Relaxed structures from a DFT study of these cases:
- a Si dangling bond (backed by two Si and one O) with P in place of the Si near the interface of HfO2 on Si(001)
- a Si dangling bond (backed by two Si and one O) near the interface of HfO2 on Si(001)

They can include metastable forms and reference structures, such as a clean host or a free molecule. Learned potentials proposed many of the starting structures, and made any amorphous part.

A periodic cell (H3Hf39O90PSi103, charge -2), relaxed in r2SCAN:
236
Lattice="10.8885 0 0 0 10.8885 0 -0.3885 -0.5417 31.6355" pbc="T T T"
O 1.447 9.445 0.149
O 6.612 9.693 0.1
O 1.256 4.222 0.286
Si 7.704 8.459 0.419
Si 0.215 10.508 0.392
Si 2.431 3.103 0.573
Si 0.016 5.244 0.634
Si 5.536 10.861 0.57
Si 5.908 5.003 0.711
Si 2.499 8.312 0.699
Si 7.551 3.233 0.786
Si 1.262 1.362 1.702
Si 9.415 9.519 1.737
Si 4.047 4.143 1.923
Si 1.21 6.821 1.94
Si 6.749 6.847 1.896
Si 4.022 9.603 1.905
Si 6.68 1.439 1.992
Si 9.38 4.105 1.978
Si 8.137 0.039 3.19
Si 2.613 0.086 3.201
Si 10.794 2.672 3.188
Si 5.355 8.196 3.247
Si 10.722 8.207 3.231
Si 5.292 2.75 3.347
Si 2.657 5.508 3.258
Si 8.111 5.554 3.323
Si 9.45 1.377 4.609
Si 1.271 4.092 4.553
Si 6.699 4.158 4.624
Si 3.977 6.873 4.633
Si 1.234 9.592 4.556
Si 6.742 9.578 4.566
Si 3.937 1.391 4.661
Si 9.451 6.878 4.685
Si 8.079 2.772 5.946
Si 2.595 8.237 5.95
Si 5.36 0.031 5.953
Si 10.79 0.034 5.979
Si 2.597 2.775 5.992
Si -0.061 5.47 5.957
Si 5.335 5.506 5.992
Si 8.063 8.241 5.989
Si 1.242 1.41 7.34
Si 6.712 1.416 7.319
Si 9.441 4.132 7.317
Si 1.27 6.85 7.337
Si 6.701 6.877 7.336
Si 3.978 9.573 7.315
Si 3.972 4.136 7.352
Si 9.423 9.584 7.359
Si 2.623 0.054 8.67
Si 8.06 0.066 8.709
Si -0.105 2.779 8.698
Si 5.353 2.772 8.695
Si 2.623 5.501 8.723
Si 8.081 5.513 8.666
Si -0.107 8.207 8.7
Si 5.324 8.216 8.692
Si 3.968 1.405 10.043
Si 6.725 4.168 10.03
Si 1.269 9.581 10.039
Si 9.428 1.434 10.066
Si 1.255 4.126 10.08
Si 3.997 6.853 10.085
Si 9.418 6.855 10.073
Si 6.666 9.593 10.05
Si 5.292 0.048 11.424
Si -0.067 0.078 11.401
Si 2.642 2.764 11.434
Si 8.075 2.827 11.4
Si -0.11 5.486 11.437
Si 5.371 5.487 11.439
Si 2.623 8.23 11.412
Si 8.012 8.221 11.402
Si 6.633 1.502 12.686
Si 9.39 9.625 12.682
Si 1.294 1.412 12.822
Si 4.035 4.092 12.806
Si 9.425 4.146 12.835
Si 1.296 6.841 12.76
Si 6.686 6.869 12.829
Si 3.941 9.57 12.835
Si 8.029 0.19 13.95
Si -0.153 8.222 13.985
Si 2.704 5.477 14.129
Si 5.372 2.749 14.248
Si -0.057 2.782 14.179
Si 8.019 5.474 14.2
Si 5.283 8.203 14.204
Si 2.625 0.059 14.251
Si 6.686 9.75 15.287
Si 9.236 1.583 15.409
Si 9.503 6.828 15.417
Si 1.15 9.514 15.442
Si 1.35 4.151 15.532
Si 4.064 1.334 15.69
Si 6.809 4.044 15.66
Si 3.986 6.783 15.659
Si 8.116 8.385 16.423
Si 10.307 -0.173 16.524
Si 0.374 5.929 16.724
Si 2.02 7.685 16.66
P 8.286 2.941 16.873
Si 2.931 3.004 16.918
Si 5.461 -0.118 17.062
Si 5.225 5.193 17.088
O 9.204 9.534 17.165
O 6.987 7.656 17.305
O 4.057 4.064 17.572
O 4.645 9.535 17.848
O 10.609 0.447 18.017
H 2.166 8.093 18.072
O 6.252 0.579 18.264
O 2.36 2.39 18.339
O 0.066 5.5 18.254
O 5.767 5.76 18.539
Hf 5.941 7.959 19.01
Hf 9.241 10.174 19.25
O 7.717 8.932 19.37
Hf 0.984 1.348 19.453
O 1.6 10.219 19.516
O 3.85 7.755 19.616
Hf 3.575 9.858 19.681
O 8.222 0.88 19.831
O 10.577 2.794 19.795
O 8.539 6.104 19.805
O 5.874 2.973 19.906
Hf 10.073 4.797 19.881
O 4.128 0.968 19.975
Hf 3.859 3.111 20.16
O 10.114 8.668 20.244
Hf 6.218 0.878 20.327
Hf 6.787 4.923 20.383
O 2.422 4.505 20.496
O 5.448 9.657 20.509
O 8.448 3.729 20.593
O 10.502 0.319 20.803
O 6.492 7.113 20.755
O 4.773 4.995 21.025
O 2.03 1.937 21.083
Hf 3.282 6.527 21.136
Hf 8.386 7.798 21.137
Hf 9.147 1.962 21.331
O 0.259 5.182 21.509
Hf 0.782 9.495 21.459
O 1.456 7.548 21.579
O 2.843 9.988 21.644
O 7.628 9.755 21.833
O 7.209 1.835 21.969
O 4.039 2.806 22.213
Hf 1.583 3.724 22.264
O 4.366 7.613 22.312
O 6.85 4.917 22.439
O 9.073 6.259 22.397
O 5.215 0.356 22.586
Hf 3.227 0.821 22.645
O 10.607 2.753 22.572
Hf 5.681 9.047 22.632
O 10.079 8.61 22.772
O 3.002 5.324 22.937
Hf 0.096 6.665 22.964
Hf 5.003 4.428 23.185
O 7.369 7.901 23.28
O 0.878 10.455 23.328
O 9.081 0.747 23.368
O 1.989 2.126 23.645
Hf 8.573 9.682 23.673
Hf 6.747 1.402 23.876
O 0.806 4.949 24.03
Hf 7.762 5.957 23.974
Hf 0.152 1.389 24.055
O 6.123 3.199 24.295
O 1.582 7.615 24.339
O 3.216 -0.325 24.422
O 6.627 10.293 24.396
O 5.638 5.919 24.493
O 4.925 8.527 24.691
O 9.875 6.588 24.817
Hf 2.582 5.872 24.913
O 3.632 4.099 25.093
O 8.5 4.361 25.148
Hf 1.58 9.504 25.173
O 5.032 1.328 25.464
O 0.182 2.774 25.513
O 7.906 1.422 25.703
Hf 10.44 4.715 25.727
O 8.821 9.532 25.666
Hf 4.768 10.242 25.748
O 0.683 0.333 25.799
O 7.57 6.936 25.863
Hf 5.591 7.209 26.052
Hf 4.255 2.859 26.457
O 1.349 5.513 26.499
O 3.59 6.726 26.478
Hf 9.34 7.692 26.533
Hf 7.676 3.214 26.704
O 0.288 8.629 26.711
O 3.047 9.371 26.673
O 5.821 4.103 26.854
O 6.174 9.176 26.991
Hf 7.928 -0.156 27.215
Hf 0.377 1.754 27.333
O 9.654 3.287 27.306
O 2.382 2.623 27.369
O 9.844 5.909 27.476
O 9.746 0.398 27.842
O 4.395 0.338 27.864
O 7.04 1.685 27.96
Hf 2.181 6.534 28.057
O 5.974 6.721 28.12
O 8.822 8.798 28.196
O 1.363 0.131 28.519
Hf 3.035 9.832 28.593
O 7.738 4.313 28.676
O 3.551 5.236 28.722
Hf -0.157 9.637 28.658
O 4.641 2.917 28.758
Hf 5.76 4.84 28.826
O 1.613 8.351 28.93
Hf 9.926 4.532 28.982
O 6.922 -0.451 29.106
O 0.391 2.889 29.093
Hf 6.398 8.479 29.128
Hf 5.571 1.123 29.222
Hf 2.366 3.557 29.175
O 1.068 5.275 29.157
O 4.461 8.7 29.395
O 7.498 7.439 30.52
O 10.202 10.176 30.513
O 2.719 2.387 30.746
O 5.418 4.846 30.779
O 4.716 0.267 30.873
O 9.743 5.07 30.902
H 7.41 2.302 30.972
H 2.763 7.081 31.186

A periodic cell (H3Hf39O90PSi103, charge -1, net moment 1 μB), relaxed in r2SCAN:
236
Lattice="10.8885 0 0 0 10.8885 0 -0.3885 -0.5417 31.6355" pbc="T T T"
O 6.597 9.67 0.071
O 1.425 9.426 0.153
O 1.243 4.207 0.29
Si 7.698 8.443 0.415
Si 0.206 10.501 0.399
Si 5.514 10.835 0.546
Si 2.425 3.094 0.57
Si 0.007 5.231 0.639
Si 5.898 4.994 0.71
Si 2.481 8.293 0.694
Si 7.536 3.218 0.777
Si 1.257 1.35 1.701
Si 9.401 9.509 1.734
Si 4.037 4.132 1.922
Si 1.199 6.805 1.943
Si 6.741 6.834 1.895
Si 4.008 9.582 1.896
Si 6.66 1.417 1.97
Si 9.365 4.087 1.972
Si 8.117 0.025 3.181
Si 2.604 0.069 3.196
Si 10.781 2.656 3.184
Si 5.342 8.179 3.241
Si 10.708 8.192 3.227
Si 5.281 2.73 3.335
Si 2.645 5.492 3.258
Si 8.1 5.535 3.32
Si 1.257 4.075 4.549
Si 9.433 1.36 4.602
Si 6.686 4.136 4.618
Si 3.965 6.858 4.63
Si 1.222 9.576 4.55
Si 6.728 9.562 4.559
Si 3.926 1.373 4.654
Si 9.44 6.86 4.68
Si 5.346 0.012 5.947
Si 8.064 2.751 5.945
Si 2.581 8.22 5.946
Si 10.774 0.017 5.968
Si 2.584 2.756 5.983
Si -0.073 5.453 5.953
Si 5.322 5.485 5.984
Si 8.049 8.224 5.98
Si 1.226 1.392 7.328
Si 6.694 1.393 7.318
Si 3.958 4.118 7.343
Si 9.428 4.114 7.309
Si 1.257 6.832 7.334
Si 6.688 6.858 7.325
Si 3.965 9.555 7.309
Si 9.41 9.565 7.35
Si 2.605 0.036 8.66
Si 8.046 0.039 8.705
Si 5.332 2.752 8.69
Si 10.771 2.76 8.688
Si 2.612 5.481 8.717
Si 8.067 5.495 8.654
Si 5.311 8.194 8.683
Si 10.767 8.19 8.694
Si 3.943 1.385 10.039
Si 6.708 4.151 10.016
Si 1.257 9.563 10.031
Si 6.653 9.562 10.049
Si 9.416 1.413 10.053
Si 1.243 4.106 10.072
Si 3.985 6.835 10.078
Si 9.404 6.833 10.062
Si 5.271 0.022 11.41
Si -0.085 0.056 11.391
Si 2.616 2.743 11.436
Si 8.061 2.809 11.379
Si -0.116 5.474 11.425
Si 5.356 5.464 11.431
Si 2.613 8.214 11.404
Si 7.999 8.183 11.403
Si 6.614 1.486 12.656
Si 9.383 9.591 12.668
Si 1.268 1.382 12.827
Si 4.011 4.081 12.797
Si 9.412 4.127 12.808
Si 1.286 6.829 12.753
Si 6.663 6.837 12.839
Si 3.929 9.551 12.831
Si 7.988 0.143 13.904
Si -0.156 8.208 13.987
Si 2.691 5.471 14.125
Si 5.341 2.713 14.216
Si -0.066 2.794 14.168
Si 8.041 5.46 14.193
Si 5.271 8.187 14.208
Si 2.614 0.038 14.25
Si 9.248 1.484 15.343
Si 6.679 9.728 15.289
Si 9.504 6.823 15.428
Si 1.156 9.487 15.448
Si 1.345 4.147 15.533
Si 6.737 4.05 15.618
Si 4.043 1.323 15.684
Si 3.973 6.774 15.659
Si 8.116 8.379 16.438
Si 10.331 -0.207 16.547
Si 0.366 5.914 16.739
Si 2.015 7.666 16.679
P 8.277 2.906 16.813
Si 2.919 2.997 16.916
Si 5.47 -0.095 17.049
Si 5.2 5.207 17.101
O 9.217 9.52 17.172
O 6.981 7.649 17.308
O 4.047 4.063 17.548
O 4.674 9.574 17.859
O 10.606 0.459 18.016
H 2.166 8.072 18.09
O 6.303 0.665 18.185
O 0.027 5.457 18.25
O 2.341 2.394 18.328
O 5.757 5.762 18.538
Hf 5.946 7.978 19.024
Hf 9.251 10.181 19.271
O 7.725 8.949 19.361
Hf 0.99 1.366 19.471
O 1.606 10.234 19.517
O 3.864 7.781 19.617
Hf 3.585 9.887 19.695
O 8.234 0.907 19.808
O 10.576 2.809 19.794
O 8.541 6.112 19.807
O 4.157 0.991 19.923
O 5.891 2.996 19.896
Hf 10.079 4.814 19.933
Hf 3.872 3.126 20.191
Hf 6.236 0.905 20.31
O 10.122 8.675 20.263
Hf 6.797 4.939 20.403
O 2.436 4.516 20.5
O 5.473 9.69 20.499
O 8.456 3.74 20.612
O 10.503 0.33 20.806
O 6.499 7.126 20.754
O 4.785 5.008 21.039
O 2.049 1.945 21.089
Hf 3.299 6.552 21.152
Hf 8.391 7.812 21.154
Hf 9.157 1.965 21.346
O 0.29 5.209 21.53
Hf 0.799 9.512 21.474
O 1.478 7.572 21.587
O 2.865 10.012 21.643
O 7.658 9.769 21.825
O 7.209 1.831 21.959
O 4.048 2.818 22.227
Hf 1.604 3.746 22.285
O 4.384 7.645 22.312
O 6.866 4.937 22.448
O 9.096 6.28 22.395
O 5.211 0.37 22.592
O -0.267 2.771 22.566
Hf 5.698 9.081 22.645
Hf 3.223 0.828 22.686
O 10.112 8.638 22.798
O 3.018 5.35 22.946
Hf 0.118 6.691 22.985
Hf 5.018 4.45 23.204
O 0.917 -0.39 23.319
O 7.39 7.92 23.272
O 9.093 0.77 23.364
O 1.998 2.16 23.662
Hf 8.589 9.702 23.684
Hf 6.751 1.415 23.883
O 0.823 4.967 24.044
Hf 7.783 5.976 23.987
Hf 0.16 1.413 24.066
O 6.141 3.216 24.295
O 1.598 7.635 24.349
O 3.224 -0.307 24.444
O 6.644 10.303 24.384
O 5.658 5.941 24.499
O 4.938 8.551 24.698
O 9.886 6.604 24.823
Hf 2.597 5.889 24.932
O 3.653 4.119 25.1
O 8.513 4.378 25.155
Hf 1.589 9.518 25.197
O 5.044 1.342 25.462
O 0.193 2.793 25.522
O 7.91 1.432 25.705
Hf 10.453 4.733 25.74
O 8.835 9.552 25.673
O 0.682 0.347 25.8
Hf 4.776 10.258 25.771
O 7.586 6.962 25.861
Hf 5.607 7.231 26.062
Hf 4.267 2.871 26.467
O 1.363 5.537 26.513
O 3.606 6.749 26.488
Hf 9.353 7.711 26.546
Hf 7.69 3.224 26.713
O 0.301 8.645 26.72
O 3.052 9.395 26.691
O 5.834 4.112 26.858
O 6.188 9.193 26.997
Hf 7.941 -0.144 27.232
Hf 0.387 1.77 27.344
O 9.666 3.303 27.313
O 2.393 2.638 27.373
O 9.852 5.925 27.482
O 4.413 0.35 27.867
O 9.757 0.417 27.852
O 7.05 1.693 27.966
Hf 2.2 6.556 28.075
O 5.998 6.732 28.12
O 8.833 8.817 28.203
O 1.372 0.151 28.527
Hf 3.05 9.853 28.62
O 7.75 4.321 28.68
O 3.567 5.249 28.724
Hf -0.143 9.656 28.671
O 4.651 2.926 28.76
Hf 5.775 4.853 28.83
O 1.621 8.376 28.943
Hf 9.938 4.547 28.989
O 6.927 -0.442 29.12
O 0.404 2.908 29.097
Hf 6.405 8.485 29.143
Hf 5.582 1.137 29.232
Hf 2.379 3.573 29.18
O 1.082 5.294 29.167
O 4.46 8.676 29.38
O 7.507 7.423 30.518
O 10.2 10.19 30.52
O 2.723 2.393 30.746
O 4.679 0.231 30.843
O 5.417 4.846 30.779
O 9.74 5.072 30.908
H 7.395 2.296 30.959
H 2.742 7.063 31.179

A periodic cell (H3Hf39O90PSi103, charge -1, net moment 1 μB), relaxed in r2SCAN:
236
Lattice="10.8885 0 0 0 10.8885 0 -0.3885 -0.5417 31.6355" pbc="T T T"
O 1.335 9.345 0.159
O 1.196 4.145 0.273
Si 7.64 8.38 0.388
Si 0.165 10.476 0.402
Si 5.363 10.71 0.433
Si 2.409 3.071 0.547
Si 7.447 3.174 0.742
Si 5.833 4.971 0.724
Si 10.872 5.186 0.654
Si 2.396 8.216 0.697
Si 1.238 1.31 1.684
Si 9.329 9.476 1.698
Si 6.537 1.334 1.852
Si 9.307 4.024 1.931
Si 3.978 4.104 1.933
Si 6.697 6.792 1.901
Si 3.931 9.5 1.887
Si 1.141 6.743 1.976
Si 8.016 -0.023 3.12
Si 2.553 0.013 3.186
Si 10.728 2.6 3.155
Si 5.285 8.121 3.238
Si 10.63 8.149 3.21
Si 5.219 2.656 3.293
Si 2.589 5.439 3.281
Si 8.054 5.468 3.304
Si 1.194 4.012 4.544
Si 1.159 9.519 4.534
Si 6.669 9.512 4.541
Si 3.876 1.314 4.642
Si 9.357 1.3 4.555
Si 6.631 4.059 4.588
Si 3.914 6.801 4.637
Si 9.385 6.801 4.668
Si 5.293 -0.045 5.933
Si 10.7 -0.041 5.939
Si 8.007 2.683 5.923
Si 10.761 5.396 5.942
Si 2.521 8.164 5.935
Si 2.527 2.691 5.969
Si 5.272 5.412 5.967
Si 7.99 8.165 5.96
Si 1.163 1.326 7.306
Si 6.641 1.324 7.309
Si 9.372 4.048 7.284
Si 3.904 4.051 7.331
Si 1.206 6.769 7.326
Si 6.637 6.791 7.307
Si 3.913 9.496 7.291
Si 9.354 9.5 7.334
Si 2.55 -0.029 8.631
Si 8.019 5.426 8.627
Si 7.99 -0.033 8.693
Si 5.274 2.681 8.675
Si 10.712 2.697 8.663
Si 2.561 5.415 8.703
Si 5.257 8.129 8.658
Si 10.713 8.124 8.678
Si 3.877 1.316 10.026
Si 9.363 1.347 10.031
Si 6.661 4.081 9.987
Si 9.359 6.752 10.045
Si 1.215 9.497 10.006
Si 6.602 9.481 10.04
Si 1.18 4.041 10.052
Si 3.938 6.773 10.057
Si -0.131 -0.012 11.346
Si 5.218 -0.046 11.38
Si 2.535 2.67 11.413
Si 8.018 2.749 11.351
Si 5.31 5.391 11.387
Si 10.729 5.408 11.416
Si 2.563 8.144 11.377
Si 7.949 8.081 11.38
Si 6.57 1.421 12.614
Si 9.359 9.495 12.601
Si 3.946 4.022 12.732
Si 1.253 6.758 12.745
Si 1.178 1.317 12.82
Si 9.372 4.056 12.801
Si 6.629 6.71 12.83
Si 3.882 9.479 12.801
Si 7.979 0.052 13.785
Si 10.692 8.14 13.948
Si 5.273 2.676 14.12
Si 2.66 5.399 14.092
Si 5.223 8.075 14.144
Si 2.541 -0.037 14.196
Si -0.147 2.724 14.196
Si 8.007 5.345 14.223
Si 6.687 9.601 15.137
Si 9.155 1.349 15.317
Si 9.48 6.763 15.411
Si 1.104 9.423 15.422
Si 1.321 4.093 15.524
Si 3.969 1.301 15.564
Si 6.638 3.923 15.609
Si 3.95 6.691 15.637
Si 8.121 8.348 16.408
Si 10.303 -0.264 16.529
Si 2.003 7.619 16.634
Si 5.588 0.013 16.723
Si 0.357 5.878 16.706
P 7.784 2.352 16.9
Si 2.927 2.963 16.889
Si 5.192 5.158 17.095
O 9.175 9.494 17.195
O 6.678 1.155 17.302
O 6.994 7.655 17.32
O 4.056 4 17.599
O 10.596 0.43 18.004
H 2.194 8.061 18.035
O 5.051 9.933 17.966
O 0 5.43 18.224
O 2.37 2.331 18.299
O 5.775 5.737 18.523
Hf 5.989 8.005 19.01
Hf 9.232 10.235 19.284
Hf 0.992 1.394 19.437
O 7.719 8.989 19.407
O 1.68 10.296 19.532
O 3.922 7.894 19.563
Hf 3.688 10.005 19.683
O 10.581 2.841 19.779
O 8.588 6.159 19.846
O 8.083 0.895 19.875
O 4.322 1.068 19.933
Hf 10.121 4.86 19.946
O 5.967 3.01 20.035
Hf 3.929 3.174 20.159
O 10.116 8.751 20.293
Hf 6.83 4.961 20.414
O 2.476 4.566 20.47
O 8.502 3.779 20.631
O 5.487 9.739 20.624
O 6.521 7.133 20.73
O 10.488 0.38 20.77
Hf 6.246 0.915 20.762
O 4.813 5.069 21.028
O 2.078 1.971 21.058
Hf 3.343 6.623 21.118
Hf 8.386 7.852 21.159
Hf 9.213 2.018 21.357
O 0.343 5.279 21.535
Hf 0.862 9.585 21.461
O 1.522 7.65 21.567
O 2.955 10.076 21.622
O 7.621 9.902 21.89
O 7.32 1.95 22.174
O 4.032 2.898 22.216
Hf 1.668 3.81 22.267
O 4.424 7.672 22.317
O 9.141 6.356 22.417
O 6.898 4.956 22.476
O 5.25 0.492 22.64
O -0.224 2.827 22.552
Hf 3.204 0.882 22.719
Hf 5.7 9.122 22.739
O 10.185 8.74 22.843
O 3.038 5.443 22.921
Hf 0.164 6.768 22.989
Hf 5.018 4.533 23.196
O 7.412 7.966 23.241
O 1.074 -0.246 23.256
O 9.221 0.772 23.401
O 2.043 2.261 23.673
Hf 8.623 9.758 23.708
Hf 7.834 6.012 24.006
Hf 0.212 1.483 24.078
Hf 6.794 1.494 24.081
O 0.869 5.046 24.054
O 1.645 7.735 24.337
O 5.988 3.25 24.376
O 6.669 10.363 24.43
O 3.312 -0.243 24.479
O 5.726 5.993 24.507
O 4.97 8.591 24.749
O 9.943 6.661 24.836
Hf 2.624 5.995 24.938
O 3.666 4.241 25.083
O 8.549 4.423 25.209
Hf 1.669 9.586 25.25
O 0.253 2.864 25.534
O 5.138 1.347 25.594
O 8.86 9.619 25.702
O 0.736 0.407 25.789
O 7.996 1.518 25.765
Hf 10.521 4.809 25.761
O 7.656 7.045 25.837
Hf 4.796 10.281 25.881
Hf 5.68 7.259 26.09
Hf 4.383 2.999 26.403
O 1.418 5.663 26.541
O 3.667 6.832 26.486
Hf 9.418 7.776 26.564
O 0.354 8.717 26.72
Hf 7.805 3.289 26.846
O 3.064 9.495 26.776
O 5.944 4.184 26.892
O 6.235 9.201 27.047
Hf 8.015 -0.134 27.309
O 2.514 2.696 27.344
Hf 0.486 1.829 27.354
O 9.782 3.385 27.354
O 9.9 5.996 27.509
O 4.506 0.326 27.938
O 9.828 0.497 27.86
O 7.109 1.702 28.024
Hf 2.342 6.667 28.113
O 6.123 6.732 28.111
O 8.907 8.899 28.213
O 1.443 0.223 28.547
O 7.833 4.328 28.74
O 3.683 5.287 28.678
Hf -0.062 9.723 28.688
O 4.74 2.951 28.77
Hf 3.132 9.932 28.796
Hf 5.863 4.888 28.882
Hf 10.097 4.628 29.02
O 1.648 8.462 28.989
O 0.536 2.975 29.091
O 6.944 -0.446 29.189
Hf 2.511 3.619 29.161
O 1.208 5.368 29.179
O 4.385 8.443 29.24
Hf 6.368 8.478 29.18
Hf 5.645 1.165 29.281
O 7.491 7.358 30.494
O 10.222 10.239 30.516
O 4.438 -0.031 30.648
O 2.781 2.429 30.745
O 5.373 4.864 30.8
H 7.262 2.29 30.895
O 9.78 5.115 30.914
H 2.659 6.995 31.176
O 6.089 9.018 31.58

A periodic cell (H3Hf39O90PSi103), relaxed in r2SCAN:
236
Lattice="10.8885 0 0 0 10.8885 0 -0.3885 -0.5417 31.6355" pbc="T T T"
O 1.333 9.345 0.157
O 1.194 4.143 0.272
Si 7.64 8.38 0.379
Si 0.164 10.476 0.396
Si 5.364 10.711 0.424
Si 2.41 3.07 0.536
Si 10.871 5.185 0.647
Si 7.449 3.175 0.73
Si 5.832 4.97 0.717
Si 2.396 8.215 0.683
Si 1.238 1.31 1.673
Si 9.329 9.474 1.689
Si 6.539 1.334 1.839
Si 9.306 4.022 1.921
Si 3.978 4.102 1.923
Si 6.698 6.791 1.891
Si 3.931 9.498 1.874
Si 1.143 6.743 1.964
Si 8.015 -0.023 3.106
Si 10.728 2.599 3.142
Si 2.553 0.011 3.172
Si 5.284 8.121 3.224
Si 10.63 8.148 3.197
Si 5.22 2.654 3.279
Si 2.589 5.438 3.268
Si 8.053 5.467 3.292
Si 9.355 1.299 4.539
Si 1.192 4.012 4.527
Si 1.158 9.518 4.517
Si 6.667 9.512 4.524
Si 3.876 1.312 4.624
Si 6.629 4.058 4.572
Si 3.913 6.801 4.621
Si 9.384 6.8 4.651
Si 5.292 -0.046 5.917
Si 10.699 -0.042 5.921
Si 8.004 2.683 5.907
Si 10.759 5.395 5.927
Si 2.519 8.164 5.919
Si 7.988 8.164 5.942
Si 2.526 2.691 5.95
Si 5.27 5.411 5.95
Si 1.162 1.327 7.286
Si 6.639 1.325 7.292
Si 9.368 4.048 7.267
Si 3.901 4.05 7.312
Si 1.203 6.769 7.308
Si 6.633 6.791 7.287
Si 3.91 9.497 7.273
Si 9.351 9.499 7.315
Si 2.547 -0.027 8.617
Si 10.711 2.697 8.646
Si 8.013 5.425 8.613
Si 5.254 8.129 8.641
Si 7.989 -0.033 8.678
Si 5.271 2.682 8.662
Si 2.558 5.415 8.688
Si 10.709 8.125 8.664
Si 3.875 1.318 10.012
Si 9.362 1.348 10.014
Si 1.177 4.041 10.036
Si 6.657 4.081 9.975
Si 3.935 6.773 10.04
Si 9.351 6.753 10.027
Si 1.212 9.499 9.989
Si 6.599 9.48 10.023
Si -0.131 -0.01 11.341
Si 8.016 2.748 11.343
Si 5.217 -0.046 11.373
Si 2.531 2.673 11.406
Si 5.305 5.394 11.381
Si 10.721 5.407 11.405
Si 2.56 8.148 11.367
Si 7.942 8.081 11.373
Si 6.572 1.42 12.608
Si 9.354 9.496 12.592
Si 3.934 4.032 12.727
Si 1.239 6.768 12.728
Si 1.177 1.32 12.814
Si 9.365 4.058 12.794
Si 6.622 6.715 12.824
Si 3.878 9.48 12.792
Si 7.977 0.052 13.802
Si 10.685 8.145 13.962
Si 5.273 2.683 14.121
Si 2.644 5.411 14.097
Si 5.217 8.081 14.148
Si 2.54 -0.035 14.198
Si -0.152 2.727 14.195
Si 8.001 5.347 14.225
Si 6.686 9.595 15.148
Si 9.159 1.355 15.325
Si 9.47 6.763 15.421
Si 1.107 9.427 15.432
Si 1.311 4.093 15.524
Si 3.965 1.308 15.56
Si 6.638 3.928 15.614
Si 3.94 6.704 15.641
Si 8.113 8.346 16.435
Si 10.302 -0.262 16.554
Si 5.579 0.015 16.733
Si 0.348 5.873 16.724
Si 1.995 7.623 16.66
P 7.779 2.353 16.916
Si 2.916 2.961 16.893
Si 5.183 5.165 17.107
O 9.171 9.494 17.2
O 6.676 1.156 17.3
O 6.971 7.657 17.325
O 4.043 4.006 17.578
O 10.585 0.435 18.019
O 5.037 9.94 17.963
H 2.173 8.055 18.064
O 0.001 5.429 18.237
O 2.351 2.32 18.285
O 5.759 5.739 18.53
Hf 5.981 8.009 19.038
Hf 9.228 10.24 19.308
O 7.72 8.987 19.405
Hf 0.992 1.402 19.46
O 1.675 10.299 19.534
O 3.916 7.898 19.564
Hf 3.681 10.012 19.697
O 10.576 2.844 19.785
O 8.582 6.156 19.843
O 8.081 0.904 19.881
O 4.326 1.071 19.932
O 5.973 3.014 20.037
Hf 10.115 4.862 19.968
Hf 3.938 3.176 20.2
O 10.116 8.75 20.3
Hf 6.833 4.958 20.435
O 2.479 4.565 20.479
O 5.491 9.733 20.618
O 8.504 3.782 20.657
O 6.52 7.132 20.742
O 10.486 0.382 20.781
Hf 6.246 0.91 20.772
O 4.816 5.067 21.044
O 2.084 1.976 21.067
Hf 3.34 6.625 21.13
Hf 8.388 7.854 21.17
Hf 9.21 2.017 21.378
O 0.348 5.284 21.543
Hf 0.862 9.585 21.472
O 1.524 7.652 21.573
O 2.954 10.078 21.627
O 7.629 9.903 21.884
O 7.312 1.949 22.184
O 4.044 2.891 22.236
Hf 1.665 3.817 22.282
O 4.423 7.678 22.321
O 9.142 6.357 22.415
O 6.901 4.952 22.49
O 5.245 0.479 22.642
O -0.223 2.833 22.558
Hf 3.2 0.876 22.74
Hf 5.704 9.122 22.748
O 10.189 8.745 22.848
O 3.039 5.447 22.927
Hf 0.165 6.774 22.998
Hf 5.02 4.538 23.216
O 7.419 7.971 23.243
O 1.079 -0.237 23.258
O 9.226 0.778 23.397
O 2.043 2.267 23.681
Hf 8.626 9.765 23.714
Hf 7.84 6.017 24.013
Hf 0.212 1.488 24.087
Hf 6.79 1.498 24.094
O 0.87 5.05 24.059
O 1.643 7.74 24.342
O 5.987 3.256 24.4
O 6.679 10.364 24.429
O 3.308 -0.243 24.49
O 5.73 6.002 24.511
O 9.941 6.666 24.837
O 4.973 8.598 24.75
Hf 2.624 6.003 24.947
O 3.668 4.25 25.087
O 8.552 4.428 25.212
Hf 1.665 9.587 25.264
O 0.256 2.869 25.54
O 5.136 1.344 25.593
O 8.87 9.625 25.705
O 0.732 0.409 25.794
O 8.002 1.523 25.765
Hf 10.523 4.813 25.766
O 7.658 7.051 25.84
Hf 4.792 10.282 25.892
Hf 5.682 7.264 26.094
Hf 4.39 3.005 26.402
O 1.418 5.67 26.546
O 3.668 6.841 26.488
Hf 9.416 7.78 26.57
O 0.357 8.717 26.73
Hf 7.806 3.297 26.848
O 3.062 9.496 26.784
O 5.947 4.196 26.895
O 6.238 9.207 27.048
Hf 8.018 -0.127 27.31
O 2.518 2.702 27.341
Hf 0.488 1.835 27.36
O 9.783 3.39 27.358
O 9.9 6 27.51
O 4.504 0.331 27.94
O 9.829 0.504 27.864
O 7.105 1.708 28.019
Hf 2.342 6.676 28.117
O 6.126 6.739 28.11
O 8.905 8.905 28.215
O 1.443 0.228 28.551
O 7.834 4.332 28.742
O 3.684 5.296 28.678
Hf -0.061 9.728 28.688
O 4.742 2.959 28.767
Hf 3.132 9.938 28.806
Hf 5.865 4.897 28.88
Hf 10.1 4.634 29.02
O 1.65 8.47 29
O 0.541 2.983 29.092
O 6.945 -0.437 29.191
Hf 2.517 3.627 29.155
O 1.21 5.376 29.183
O 4.39 8.451 29.243
Hf 6.373 8.485 29.176
Hf 5.644 1.173 29.278
O 7.493 7.357 30.489
O 10.215 10.242 30.516
O 4.434 -0.027 30.648
O 2.785 2.432 30.739
O 5.366 4.867 30.798
H 7.271 2.295 30.886
O 9.776 5.12 30.915
H 2.66 6.994 31.164
O 6.092 9.02 31.579
